Relaxed crystal structures

AcSb (Fm-3m), relaxed in HSE06:
{"group": "Fm-3m", "cell": {"a": 6.784}, "sites": [["Ac", "4a", 0, 0, 0], ["Sb", "4b", 0.5, 0.5, 0.5]]}

SrSe (Fm-3m), relaxed in HSE06:
{"group": "Fm-3m", "cell": {"a": 6.274}, "sites": [["Sr", "4a", 0, 0, 0], ["Se", "4b", 0.5, 0.5, 0.5]]}
